Relaxed point defects in BiSbO4 (P2/c)

Each is one defect in a periodic cell, named by the atoms that it adds and removes. Nearby atoms may have rearranged, and its site needn't be the most stable one. Unless it was free, the lattice is the bulk crystal's, which may come from another functional.

O in place of one Bi atom (Bi11O49Sb12, charge -3), loosely relaxed in r2SCAN:
72
Lattice="5.7484 -5.6665 -5.715 5.7484 5.6665 -5.715 4.3608 0 10.6734" pbc="T T T"
O 10.034 0.376 -8.516
Sb 11.123 -0.928 -7.303
Bi 8.471 1.66 -7.153
O 7.164 3.478 -6.451
O 7.073 -2.161 -6.381
O 12.161 0.468 -6.231
O 6.664 0.641 -6.049
O 9.902 -0.408 -5.791
O 9.584 2.232 -5.223
Sb 10.924 0.912 -4.667
Bi 8.25 3.991 -4.474
Sb 5.479 -4.827 -4.367
Sb 5.613 0.871 -4.327
O 6.547 -3.449 -3.682
O 6.922 2.221 -3.743
O 12.059 -0.384 -3.512
O 6.504 5.103 -3.24
O 6.604 -0.395 -3.147
O 9.922 0.633 -2.921
O 8.632 -1.898 -2.807
O 4.309 0.458 -2.787
O 10.042 -2.325 -2.691
O 9.354 3.461 -2.525
O 4.049 -2.246 -2.279
O 4.155 3.381 -2.238
Bi 7.887 -3.784 -2.061
Sb 10.912 -0.799 -1.894
Bi 8.038 1.608 -1.856
Sb 5.341 -0.902 -1.668
O 12.208 -2.132 -1.266
Bi 2.703 1.94 -1.211
O 6.507 -2.293 -0.959
O 6.69 3.404 -1.004
O 11.789 0.523 -0.656
O 14.706 -0.545 -0.6
O 6.428 0.414 -0.482
O 9.599 -0.528 -0.352
O 1.035 0.474 -0.199
O 4.199 -0.515 -0.044
O 9.13 -3.453 0.147
O 9.189 2.162 0.13
O 4.071 2.239 0.435
Bi 13.119 -1.779 0.797
Bi 7.812 -1.745 0.863
Sb 10.464 0.892 0.861
Bi 7.841 3.898 0.899
Sb 5.221 0.893 1.082
O 11.708 -3.431 1.49
O 11.68 2.231 1.558
O 6.416 -3.372 1.667
O 6.575 2.158 1.742
O 11.432 -0.479 2.018
O 6.161 -0.509 2.24
O 9.259 -5.139 2.444
O 9.197 0.435 2.372
O 3.938 0.448 2.619
O 8.885 -2.193 2.895
O 9.013 3.416 2.872
Sb 10.234 4.767 3.549
Bi 7.564 -3.882 3.624
Sb 10.202 -0.912 3.601
Bi 7.635 1.729 3.708
Sb 4.908 -0.891 3.81
O 6.173 -2.209 4.469
O 5.868 0.564 4.903
O 8.979 -0.524 5.19
O 3.774 -0.538 5.453
O 8.542 -3.519 5.629
O 8.729 2.223 5.7
Bi 7.317 -1.746 6.472
Sb 4.687 0.947 6.532
O 5.65 -0.494 7.658

O in place of one Bi atom (Bi11O49Sb12, charge -5), loosely relaxed in r2SCAN:
72
Lattice="5.7484 -5.6665 -5.715 5.7484 5.6665 -5.715 4.3608 0 10.6734" pbc="T T T"
O 10.035 0.452 -8.495
Sb 11.104 -0.88 -7.316
Bi 8.475 1.748 -7.111
O 7.112 -2.091 -6.362
O 7.094 3.494 -6.418
O 12.169 0.444 -6.222
O 6.647 0.671 -6.056
O 9.832 -0.35 -5.846
O 9.693 2.293 -5.251
Sb 10.908 0.886 -4.677
Sb 5.574 0.917 -4.351
Sb 5.515 -4.746 -4.322
O 6.796 2.274 -3.7
O 6.613 -3.384 -3.608
O 11.849 -0.559 -3.547
O 6.471 5.128 -3.263
O 6.655 -0.337 -3.169
O 9.87 0.745 -2.941
O 4.304 0.436 -2.837
O 9.332 -1.994 -2.7
O 9.37 3.785 -2.496
O 4.115 -2.252 -2.293
O 4.107 3.452 -2.286
Bi 8.237 -3.771 -2.195
Sb 10.634 -0.839 -1.938
Bi 7.897 1.668 -1.847
Sb 5.408 -0.894 -1.697
O 11.915 -2.174 -1.25
Bi 2.754 1.99 -1.126
O 6.722 3.479 -1.062
O 6.669 -2.223 -1.029
O 11.654 0.47 -0.698
O 14.65 -0.482 -0.549
O 6.407 0.479 -0.52
O 9.422 -0.448 -0.337
O 4.203 -0.476 -0.183
O 0.97 0.526 -0.198
O 9.199 2.254 0.123
O 9.28 -3.398 0.203
O 4.4 2.486 0.225
Bi 13.047 -1.755 0.776
Bi 7.775 -1.803 0.867
Sb 10.392 0.909 0.86
Bi 7.829 3.94 0.891
Sb 5.115 0.965 1.13
Bi 2.599 -1.461 1.252
O 11.655 2.21 1.547
O 11.748 -3.41 1.638
O 6.69 2.138 1.603
O 6.51 -3.511 1.672
O 3.183 0.657 1.705
O 5.949 -0.656 2.048
O 11.35 -0.506 1.98
O 9.148 0.468 2.421
O 9.216 -5.132 2.481
O 8.872 3.47 2.934
O 8.878 -2.211 2.972
O 4.934 1.149 3.325
Sb 10.177 -0.892 3.614
Sb 10.159 4.769 3.622
Bi 7.548 -3.923 3.716
Bi 7.407 1.76 3.69
Sb 5.042 -0.758 3.902
O 6.236 -2.189 4.448
O 9.001 -0.549 5.235
O 6.194 0.312 5.347
O 3.838 -0.434 5.492
O 8.581 -3.462 5.658
O 8.648 2.24 5.656
Bi 7.298 -1.645 6.505
Sb 4.748 0.952 6.655
O 5.626 -0.502 7.799

O in place of one Bi atom (Bi11O49Sb12, charge -2, atomic moments summing to 0.9 μB), loosely relaxed in r2SCAN:
72
Lattice="5.7484 -5.6665 -5.715 5.7484 5.6665 -5.715 4.3608 0 10.6734" pbc="T T T"
O 10.022 0.343 -8.53
Sb 11.092 -0.948 -7.296
Bi 8.452 1.669 -7.165
O 7.172 3.48 -6.462
O 7.09 -2.157 -6.372
O 12.129 0.502 -6.268
O 6.68 0.646 -6.045
O 9.92 -0.435 -5.751
O 9.571 2.234 -5.228
Sb 10.911 0.931 -4.663
Bi 8.267 3.997 -4.492
Sb 5.469 -4.834 -4.371
Sb 5.615 0.875 -4.336
O 6.895 2.254 -3.744
O 6.567 -3.484 -3.641
O 12.053 -0.374 -3.521
O 6.64 -0.385 -3.168
O 6.545 5.154 -3.179
O 9.901 0.632 -2.93
O 9.962 -2.238 -2.786
O 4.33 0.443 -2.793
O 8.647 -1.911 -2.688
O 9.366 3.466 -2.539
O 4.088 -2.261 -2.287
O 4.131 3.369 -2.245
Bi 7.793 -4.008 -1.975
Sb 10.956 -0.711 -1.879
Bi 8.018 1.641 -1.862
Sb 5.374 -0.91 -1.687
O 12.101 -2.153 -1.284
Bi 2.681 1.918 -1.213
O 6.601 -2.285 -1.016
O 6.671 3.41 -0.99
O 14.709 -0.563 -0.592
O 11.818 0.568 -0.634
O 6.445 0.409 -0.491
O 9.622 -0.526 -0.375
O 1.037 0.461 -0.183
O 4.237 -0.553 -0.043
O 9.126 -3.462 0.116
O 9.185 2.167 0.137
O 4.056 2.209 0.437
Bi 13.092 -1.801 0.792
Bi 7.833 -1.746 0.841
Sb 10.466 0.905 0.869
Bi 7.857 3.883 0.915
Sb 5.227 0.869 1.076
O 11.683 -3.427 1.493
O 6.423 -3.366 1.639
O 11.672 2.252 1.568
O 6.542 2.174 1.745
O 11.437 -0.463 2.023
O 6.182 -0.5 2.248
O 9.25 -5.141 2.441
O 9.198 0.44 2.376
O 3.945 0.462 2.631
O 8.914 -2.191 2.883
O 8.997 3.412 2.887
Sb 10.228 4.766 3.547
Bi 7.597 -3.843 3.626
Sb 10.217 -0.906 3.607
Bi 7.626 1.701 3.698
Sb 4.919 -0.888 3.809
O 6.183 -2.2 4.475
O 5.876 0.55 4.918
O 8.983 -0.519 5.179
O 3.746 -0.52 5.427
O 8.57 -3.5 5.628
O 8.707 2.211 5.693
Bi 7.322 -1.719 6.484
Sb 4.68 0.94 6.531
O 5.64 -0.5 7.656

O in place of one Sb atom (Bi12O49Sb11, charge +1, atomic moments summing to 1.8 μB), loosely relaxed in r2SCAN:
72
Lattice="5.7484 -5.6665 -5.715 5.7484 5.6665 -5.715 4.3608 0 10.6734" pbc="T T T"
O 9.927 0.334 -8.068
Sb 11.144 -0.968 -7.222
Bi 8.583 1.771 -7.125
O 7.285 -2.21 -6.461
O 7.111 3.406 -6.415
O 12.162 0.436 -6.054
O 6.937 0.444 -5.923
O 10.101 -0.695 -5.469
O 9.678 2.121 -5.245
Sb 10.981 0.89 -4.483
Bi 8.396 -1.654 -4.435
Sb 5.609 0.946 -4.357
Bi 8.01 4.163 -4.352
O 5.639 -3.952 -4.342
O 6.547 -3.197 -3.655
O 6.871 2.265 -3.685
O 12.031 -0.432 -3.294
O 6.494 -0.413 -3.17
O 9.725 0.426 -2.972
O 6.706 5.222 -2.86
O 4.27 0.53 -2.661
O 9.517 -2.273 -2.586
O 9.339 3.417 -2.629
O 4.02 -2.205 -2.263
O 4.096 3.358 -2.274
Sb 10.733 -0.967 -1.811
Bi 7.879 -4.128 -1.743
Bi 8.036 1.695 -1.741
Sb 5.327 -0.926 -1.566
Bi 2.719 1.821 -1.601
O 12.037 -2.236 -1.087
O 6.632 -2.246 -0.97
O 14.737 -0.381 -0.866
O 6.589 3.295 -0.863
O 1.425 0.431 -0.737
O 11.734 0.44 -0.682
O 6.345 0.469 -0.472
O 9.485 -0.495 -0.287
O 4.182 -0.577 0.048
O 9.137 -3.445 0.1
O 9.241 2.217 0.184
O 3.723 2.12 0.35
Bi 13.387 -1.426 0.601
Sb 10.493 0.877 0.868
Bi 7.812 -1.739 0.981
Bi 7.808 3.904 0.988
Sb 5.128 0.871 1.097
O 11.882 2.134 1.527
O 6.349 2.224 1.789
O 6.534 -3.471 1.87
O 11.447 -0.556 1.95
O 9.217 -5.202 2.31
O 6.134 -0.496 2.256
O 9.285 0.492 2.454
O 3.879 0.446 2.633
O 8.999 3.347 2.843
O 9.01 -2.244 2.948
Sb 10.248 4.727 3.471
Sb 10.278 -0.907 3.563
Bi 7.759 -4.098 3.714
Bi 7.586 1.712 3.728
Sb 4.886 -0.955 3.777
O 6.105 -2.263 4.531
O 5.879 0.46 4.928
O 9.011 -0.377 5.126
O 3.589 -0.419 5.263
O 9.173 -3.14 5.607
O 8.73 2.295 5.67
Bi 7.205 -1.691 6.4
Sb 4.652 0.894 6.458
O 6.005 2.097 7.252
O 5.508 -0.698 7.418

O in place of one Sb atom (Bi12O49Sb11, charge +3), loosely relaxed in r2SCAN:
72
Lattice="5.7484 -5.6665 -5.715 5.7484 5.6665 -5.715 4.3608 0 10.6734" pbc="T T T"
O 9.841 0.407 -7.979
Sb 11.108 -0.963 -7.205
Bi 8.538 1.81 -7.098
O 7.262 -2.23 -6.419
O 7.196 3.386 -6.426
O 12.13 0.438 -6.043
O 6.995 0.517 -6.037
O 10.102 -0.728 -5.423
O 9.614 2.11 -5.279
Sb 10.951 0.901 -4.485
Bi 8.443 -1.706 -4.409
Sb 5.632 0.967 -4.354
O 5.601 -3.893 -4.33
Bi 7.987 4.209 -4.307
O 6.894 2.275 -3.687
O 6.408 -3.165 -3.598
O 12.054 -0.369 -3.265
O 6.507 -0.405 -3.174
O 9.706 0.428 -2.978
O 6.588 5.255 -2.894
O 4.269 0.519 -2.663
O 9.561 -2.284 -2.585
O 9.327 3.435 -2.646
O 4.005 -2.233 -2.284
O 4.076 3.382 -2.275
Sb 10.745 -0.95 -1.804
Bi 7.925 -4.148 -1.66
Bi 8.03 1.705 -1.737
Sb 5.325 -0.926 -1.563
Bi 2.723 1.811 -1.606
O 12.054 -2.226 -1.096
O 6.648 -2.25 -0.99
O 14.776 -0.41 -0.866
O 6.588 3.317 -0.867
O 1.419 0.409 -0.722
O 11.74 0.454 -0.661
O 6.359 0.455 -0.467
O 9.483 -0.499 -0.289
O 9.142 -3.435 0.113
O 4.191 -0.589 0.057
O 9.268 2.229 0.178
O 3.723 2.111 0.354
Bi 13.393 -1.453 0.564
Sb 10.485 0.871 0.873
Bi 7.815 -1.712 0.987
Bi 7.816 3.895 0.983
Sb 5.141 0.868 1.099
O 11.901 2.115 1.616
O 6.361 2.227 1.789
O 6.48 -3.432 1.853
O 11.439 -0.582 1.918
O 9.246 -5.234 2.289
O 6.148 -0.497 2.263
O 9.265 0.457 2.434
O 3.882 0.445 2.628
O 9.05 3.314 2.826
O 8.982 -2.25 2.952
Sb 10.299 -0.926 3.533
Sb 10.27 4.706 3.457
Bi 7.703 -4.159 3.627
Bi 7.596 1.707 3.705
Sb 4.885 -0.952 3.775
O 6.076 -2.281 4.558
O 5.914 0.438 4.937
O 9.109 -0.398 5.139
O 3.58 -0.38 5.241
O 9.194 -3.153 5.572
O 8.738 2.283 5.655
Bi 7.192 -1.711 6.383
Sb 4.676 0.901 6.451
O 6.009 2.111 7.246
O 5.538 -0.722 7.396

O in place of one Sb atom (Bi12O49Sb11, charge -1, atomic moments summing to 1.8 μB), loosely relaxed in r2SCAN:
72
Lattice="5.7484 -5.6665 -5.715 5.7484 5.6665 -5.715 4.3608 0 10.6734" pbc="T T T"
O 9.96 0.277 -8.172
Sb 11.186 -0.955 -7.288
Bi 8.616 1.732 -7.153
O 7.229 -2.189 -6.446
O 7 3.374 -6.395
O 12.186 0.454 -6.081
O 6.921 0.423 -5.872
O 10.12 -0.663 -5.521
O 9.743 2.148 -5.249
Bi 8.43 -1.63 -4.466
Sb 10.997 0.901 -4.504
O 5.641 -3.927 -4.361
Sb 5.619 0.933 -4.352
Bi 8.013 4.163 -4.445
O 6.529 -3.155 -3.667
O 6.868 2.288 -3.692
O 12.026 -0.436 -3.313
O 6.604 -0.384 -3.149
O 9.739 0.436 -2.988
O 6.825 5.245 -2.859
O 4.319 0.455 -2.792
O 9.502 -2.246 -2.567
O 9.355 3.425 -2.632
O 4.052 -2.192 -2.275
O 4.219 3.339 -2.304
Bi 7.89 -4.122 -1.782
Sb 10.732 -0.955 -1.813
Bi 8.043 1.719 -1.781
Sb 5.358 -0.901 -1.607
Bi 2.664 1.765 -1.57
O 12.017 -2.23 -1.102
O 6.627 -2.236 -0.967
O 14.601 -0.383 -0.862
O 6.625 3.315 -0.875
O 11.698 0.474 -0.712
O 1.314 0.361 -0.606
O 6.357 0.498 -0.482
O 9.491 -0.497 -0.269
O 4.174 -0.504 -0.018
O 9.088 -3.464 0.091
O 9.222 2.229 0.18
O 3.751 2.162 0.459
Bi 13.381 -1.443 0.706
Sb 10.483 0.905 0.865
Bi 7.809 -1.741 0.978
Bi 7.799 3.908 0.983
Sb 5.137 0.899 1.093
O 11.653 -3.541 1.52
O 11.862 2.164 1.463
O 6.385 2.225 1.789
O 6.557 -3.477 1.873
O 11.442 -0.506 1.98
O 6.123 -0.505 2.227
O 9.174 -5.203 2.326
O 9.272 0.516 2.454
O 3.917 0.472 2.661
O 8.956 3.349 2.849
O 9 -2.228 2.94
Sb 10.185 4.725 3.528
Sb 10.257 -0.886 3.581
Bi 7.737 -4.091 3.745
Sb 4.887 -0.951 3.773
Bi 7.579 1.736 3.763
O 6.124 -2.239 4.519
O 5.866 0.451 4.945
O 8.978 -0.37 5.112
O 3.585 -0.428 5.269
O 9.128 -3.125 5.631
O 8.745 2.303 5.669
Bi 7.179 -1.65 6.439
Sb 4.62 0.897 6.471
O 5.483 -0.671 7.473

O in place of one Sb atom (Bi12O49Sb11, charge -3), loosely relaxed in r2SCAN:
72
Lattice="5.7484 -5.6665 -5.715 5.7484 5.6665 -5.715 4.3608 0 10.6734" pbc="T T T"
O 9.937 0.233 -8.228
Sb 11.204 -0.951 -7.317
Bi 8.625 1.685 -7.158
O 7.222 -2.189 -6.469
O 6.926 3.287 -6.359
O 12.191 0.481 -6.127
O 6.91 0.405 -5.854
O 10.138 -0.671 -5.566
O 9.757 2.134 -5.251
Bi 8.352 -1.665 -4.481
Sb 11.008 0.876 -4.525
Bi 7.981 4.196 -4.535
O 5.644 -3.895 -4.355
Sb 5.633 0.943 -4.35
O 6.887 2.289 -3.704
O 6.564 -3.032 -3.64
O 11.99 -0.503 -3.36
O 6.661 -0.356 -3.127
O 9.773 0.473 -2.964
O 6.824 5.261 -2.903
O 4.352 0.404 -2.848
O 9.369 3.437 -2.63
O 9.448 -2.223 -2.54
O 4.341 3.3 -2.353
O 4.034 -2.186 -2.228
Bi 7.833 -4.074 -1.88
Sb 10.727 -0.955 -1.822
Bi 8.059 1.751 -1.811
Sb 5.378 -0.9 -1.622
Bi 2.648 1.696 -1.544
O 12.003 -2.231 -1.118
O 6.621 -2.234 -0.953
O 6.677 3.344 -0.888
O 14.567 -0.405 -0.838
O 11.69 0.472 -0.714
O 1.344 0.225 -0.51
O 6.343 0.522 -0.497
O 9.498 -0.518 -0.253
O 4.199 -0.515 -0.015
O 9.06 -3.513 0.09
O 9.223 2.213 0.184
O 3.764 2.151 0.518
Bi 13.404 -1.455 0.783
Sb 10.485 0.895 0.867
Bi 7.813 -1.821 0.983
Bi 7.811 3.907 0.985
Sb 5.143 0.897 1.106
O 11.617 -3.558 1.514
O 11.87 2.141 1.461
O 6.413 2.208 1.787
O 6.571 -3.52 1.881
O 11.427 -0.521 1.99
O 6.127 -0.522 2.223
O 9.182 -5.192 2.378
O 9.281 0.52 2.467
O 3.94 0.475 2.686
O 9 -2.234 2.926
O 8.939 3.342 2.863
Sb 10.244 -0.902 3.597
Sb 10.174 4.706 3.566
Sb 4.898 -0.957 3.792
Bi 7.564 1.751 3.787
Bi 7.807 -4.077 3.85
O 6.169 -2.232 4.515
O 5.851 0.466 4.935
O 8.968 -0.361 5.105
O 3.62 -0.494 5.315
O 9.065 -3.049 5.613
O 8.743 2.29 5.675
Bi 7.265 -1.673 6.453
Sb 4.612 0.869 6.49
O 5.456 -0.707 7.509

O in place of one Sb atom (Bi12O49Sb11, charge -5), loosely relaxed in r2SCAN:
72
Lattice="5.7484 -5.6665 -5.715 5.7484 5.6665 -5.715 4.3608 0 10.6734" pbc="T T T"
O 10.006 0.273 -8.235
Sb 11.181 -0.971 -7.255
Bi 8.596 1.602 -7.14
O 7.347 -2.159 -6.59
O 6.965 3.296 -6.352
O 12.201 0.393 -6.062
O 6.802 0.334 -5.784
O 10.063 -0.646 -5.589
O 9.724 2.118 -5.254
O 5.241 -2.063 -5.054
Sb 10.969 0.835 -4.536
Bi 7.973 4.213 -4.533
Bi 8.213 -1.781 -4.399
Sb 5.56 0.992 -4.324
O 7.209 -3.487 -3.784
O 6.89 2.27 -3.695
O 11.975 -0.519 -3.333
O 6.6 -0.39 -3.125
O 9.795 0.512 -2.918
O 4.32 0.397 -2.84
O 6.828 5.17 -2.843
O 9.354 3.443 -2.598
O 9.492 -2.223 -2.516
O 4.317 3.308 -2.331
O 4.023 -2.245 -2.228
Bi 7.901 -4.168 -1.969
Sb 10.717 -0.941 -1.785
Bi 8.074 1.735 -1.794
Sb 5.359 -0.939 -1.623
Bi 2.67 1.693 -1.486
O 6.594 -2.29 -1.003
O 11.991 -2.185 -1.048
O 14.502 -0.459 -0.898
O 6.663 3.297 -0.854
O 11.658 0.486 -0.64
O 6.378 0.454 -0.503
O 1.279 0.229 -0.411
O 9.455 -0.502 -0.248
O 4.186 -0.516 -0.038
O 9.186 -3.468 0.181
O 9.204 2.204 0.195
O 3.947 2.202 0.438
Bi 13.351 -1.426 0.81
Bi 7.812 -1.879 0.935
Sb 10.426 0.869 0.944
Bi 7.815 3.911 0.984
Sb 5.195 0.887 1.082
O 11.806 2.145 1.518
O 6.514 -3.524 1.826
O 6.475 2.166 1.782
O 11.355 -0.504 2.09
O 6.12 -0.561 2.2
O 9.24 -5.199 2.376
O 9.16 0.446 2.461
O 3.949 0.449 2.645
O 9.05 3.322 2.803
O 8.93 -2.297 2.937
Sb 10.198 4.711 3.563
Sb 10.129 -0.994 3.731
Bi 7.737 -4.127 3.802
Sb 4.914 -0.958 3.788
Bi 7.621 1.779 3.827
O 6.17 -2.237 4.493
O 5.845 0.507 4.872
O 8.722 0.043 4.984
O 3.709 -0.548 5.384
O 8.865 -3.334 5.622
O 8.79 2.471 5.72
Bi 7.32 -1.74 6.43
Sb 4.695 0.877 6.505
O 6 2.099 7.208
O 5.587 -0.641 7.563

O in place of one Sb atom (Bi12O49Sb11, charge -7), loosely relaxed in r2SCAN:
72
Lattice="5.7484 -5.6665 -5.715 5.7484 5.6665 -5.715 4.3608 0 10.6734" pbc="T T T"
O 9.974 0.216 -8.229
Sb 11.166 -1.008 -7.273
Bi 8.556 1.571 -7.167
O 7.312 -2.033 -6.627
O 7.048 3.39 -6.398
O 12.212 0.345 -6.051
O 6.662 0.47 -5.887
O 10.069 -0.722 -5.585
O 9.721 2.05 -5.277
O 5.354 -1.936 -4.986
Sb 10.974 0.802 -4.552
Bi 8.048 4.212 -4.454
Bi 8.007 -1.705 -4.344
Sb 5.49 1.197 -4.322
O 7.201 -3.508 -3.758
O 7.1 2.342 -3.769
O 11.956 -0.534 -3.345
O 9.766 0.503 -2.953
O 6.733 -0.529 -2.805
O 6.835 5.194 -2.811
O 9.444 -2.22 -2.558
O 9.399 3.437 -2.6
O 4.426 3.255 -2.491
O 4.07 0.087 -2.363
O 4.141 -2.473 -2.221
Bi 7.921 -4.175 -1.934
Sb 10.673 -0.94 -1.82
Bi 8.001 1.63 -1.816
Sb 5.361 -1.078 -1.487
Bi 2.687 1.724 -1.47
O 11.929 -2.166 -1.058
O 14.503 -0.364 -0.918
O 6.646 3.256 -0.89
O 6.579 -2.456 -0.849
O 11.628 0.513 -0.712
O 1.249 0.338 -0.494
O 6.42 0.373 -0.39
O 9.416 -0.465 -0.304
O 9.216 2.252 0.124
O 9.203 -3.424 0.179
O 4.36 -0.78 0.234
O 3.936 2.06 0.425
Bi 13.317 -1.426 0.705
Sb 10.432 0.92 0.878
Bi 7.812 3.907 0.947
Bi 7.817 -1.854 0.953
Sb 5.217 0.833 1.131
O 11.843 2.146 1.481
O 6.436 2.211 1.74
O 6.509 -3.541 1.861
O 11.295 -0.492 2
O 6.216 -0.505 2.337
O 9.131 0.521 2.339
O 9.22 -5.149 2.365
O 3.98 0.437 2.697
O 9.066 3.373 2.755
O 8.986 -2.315 2.906
Sb 10.203 4.748 3.543
Sb 10.078 -0.908 3.692
Bi 7.601 1.727 3.736
Bi 7.754 -4.041 3.836
Sb 4.941 -0.973 3.843
O 6.196 -2.221 4.596
O 8.498 -0.085 4.691
O 5.812 0.543 4.882
O 3.68 -0.517 5.382
O 8.794 2.661 5.446
O 8.932 -3.188 5.64
Bi 7.45 -1.624 6.536
Sb 4.691 0.901 6.508
O 6.071 2.073 7.147
O 5.537 -0.646 7.516

O in place of one Sb atom (Bi12O49Sb11, charge +2, atomic moments summing to 0.9 μB), loosely relaxed in r2SCAN:
72
Lattice="5.7484 -5.6665 -5.715 5.7484 5.6665 -5.715 4.3608 0 10.6734" pbc="T T T"
O 9.841 0.417 -7.96
Sb 11.102 -0.959 -7.189
Bi 8.547 1.816 -7.099
O 7.288 -2.217 -6.458
O 7.191 3.384 -6.426
O 12.139 0.444 -6.046
O 6.991 0.525 -6.032
O 10.085 -0.706 -5.436
O 9.609 2.1 -5.276
Sb 10.963 0.893 -4.479
Bi 8.394 -1.688 -4.414
Sb 5.634 0.962 -4.354
O 5.614 -3.967 -4.339
Bi 7.981 4.214 -4.309
O 6.895 2.272 -3.691
O 6.489 -3.19 -3.641
O 12.031 -0.419 -3.29
O 6.503 -0.408 -3.172
O 9.722 0.442 -2.965
O 6.586 5.24 -2.879
O 4.274 0.525 -2.67
O 9.523 -2.274 -2.575
O 9.327 3.427 -2.645
O 4.081 3.38 -2.273
O 3.982 -2.218 -2.246
Sb 10.739 -0.959 -1.808
Bi 7.864 -4.108 -1.718
Bi 8.04 1.701 -1.727
Sb 5.318 -0.921 -1.561
Bi 2.719 1.815 -1.608
O 12.05 -2.235 -1.098
O 6.62 -2.246 -0.976
O 14.781 -0.422 -0.877
O 6.594 3.322 -0.863
O 1.426 0.42 -0.742
O 11.756 0.444 -0.665
O 6.335 0.469 -0.474
O 9.49 -0.491 -0.293
O 9.13 -3.45 0.105
O 4.173 -0.589 0.056
O 9.28 2.224 0.185
O 3.717 2.115 0.344
Bi 13.399 -1.447 0.565
Sb 10.503 0.865 0.872
Bi 7.812 -1.727 0.987
Bi 7.815 3.912 0.986
Sb 5.123 0.863 1.1
O 11.91 2.116 1.624
O 6.349 2.221 1.784
O 6.493 -3.448 1.864
O 11.457 -0.584 1.918
O 9.232 -5.224 2.297
O 6.138 -0.489 2.267
O 9.29 0.471 2.441
O 3.863 0.438 2.629
O 9.041 3.322 2.83
O 9.008 -2.246 2.943
Sb 10.276 4.712 3.441
Sb 10.308 -0.919 3.529
Bi 7.762 -4.111 3.689
Bi 7.588 1.702 3.698
Sb 4.887 -0.959 3.778
O 6.106 -2.272 4.547
O 5.894 0.452 4.926
O 9.116 -0.399 5.134
O 3.597 -0.423 5.264
O 9.135 -3.177 5.599
O 8.737 2.279 5.661
Bi 7.236 -1.685 6.384
Sb 4.662 0.891 6.451
O 6.015 2.099 7.247
O 5.544 -0.702 7.409

O in place of one Sb atom (Bi12O49Sb11, charge -2, atomic moments summing to 0.9 μB), loosely relaxed in r2SCAN:
72
Lattice="5.7484 -5.6665 -5.715 5.7484 5.6665 -5.715 4.3608 0 10.6734" pbc="T T T"
O 9.988 0.281 -8.215
Sb 11.219 -0.952 -7.322
Bi 8.636 1.701 -7.163
O 7.202 -2.193 -6.442
O 6.932 3.337 -6.364
O 12.204 0.458 -6.101
O 6.92 0.413 -5.856
O 10.143 -0.665 -5.549
O 9.781 2.137 -5.273
Bi 8.447 -1.637 -4.486
Sb 11.017 0.894 -4.517
Bi 7.982 4.189 -4.523
O 5.627 -3.902 -4.356
Sb 5.632 0.928 -4.354
O 6.513 -3.13 -3.681
O 6.88 2.293 -3.705
O 12.034 -0.435 -3.317
O 6.648 -0.368 -3.134
O 9.751 0.439 -3.003
O 4.338 0.409 -2.858
O 6.85 5.269 -2.891
O 9.493 -2.229 -2.555
O 9.363 3.434 -2.642
O 4.057 -2.195 -2.27
O 4.33 3.334 -2.347
Bi 7.894 -4.097 -1.803
Sb 10.738 -0.948 -1.813
Bi 8.052 1.749 -1.821
Sb 5.367 -0.887 -1.628
Bi 2.625 1.704 -1.548
O 12.005 -2.232 -1.109
O 6.618 -2.227 -0.962
O 6.669 3.334 -0.893
O 14.528 -0.396 -0.85
O 11.679 0.494 -0.721
O 1.268 0.289 -0.502
O 6.354 0.512 -0.489
O 9.506 -0.511 -0.252
O 4.169 -0.48 -0.035
O 9.055 -3.481 0.09
O 9.219 2.229 0.178
O 3.771 2.18 0.518
Bi 13.391 -1.474 0.773
Sb 10.479 0.913 0.871
Bi 7.81 -1.742 0.979
Bi 7.807 3.901 0.983
Sb 5.144 0.911 1.094
O 11.857 2.178 1.447
O 11.588 -3.54 1.524
O 6.409 2.222 1.788
O 6.568 -3.482 1.874
O 11.453 -0.478 2
O 6.115 -0.514 2.216
O 9.157 -5.212 2.347
O 9.265 0.513 2.451
O 3.936 0.489 2.679
O 8.996 -2.223 2.927
O 8.942 3.339 2.862
Sb 10.253 -0.887 3.59
Sb 10.149 4.717 3.572
Bi 7.727 -4.09 3.765
Sb 4.882 -0.947 3.777
Bi 7.571 1.748 3.79
O 6.127 -2.23 4.519
O 5.863 0.441 4.962
O 8.976 -0.367 5.099
O 3.583 -0.436 5.28
O 9.109 -3.122 5.643
O 8.747 2.295 5.671
Bi 7.175 -1.633 6.452
Sb 4.6 0.89 6.481
O 5.473 -0.671 7.512
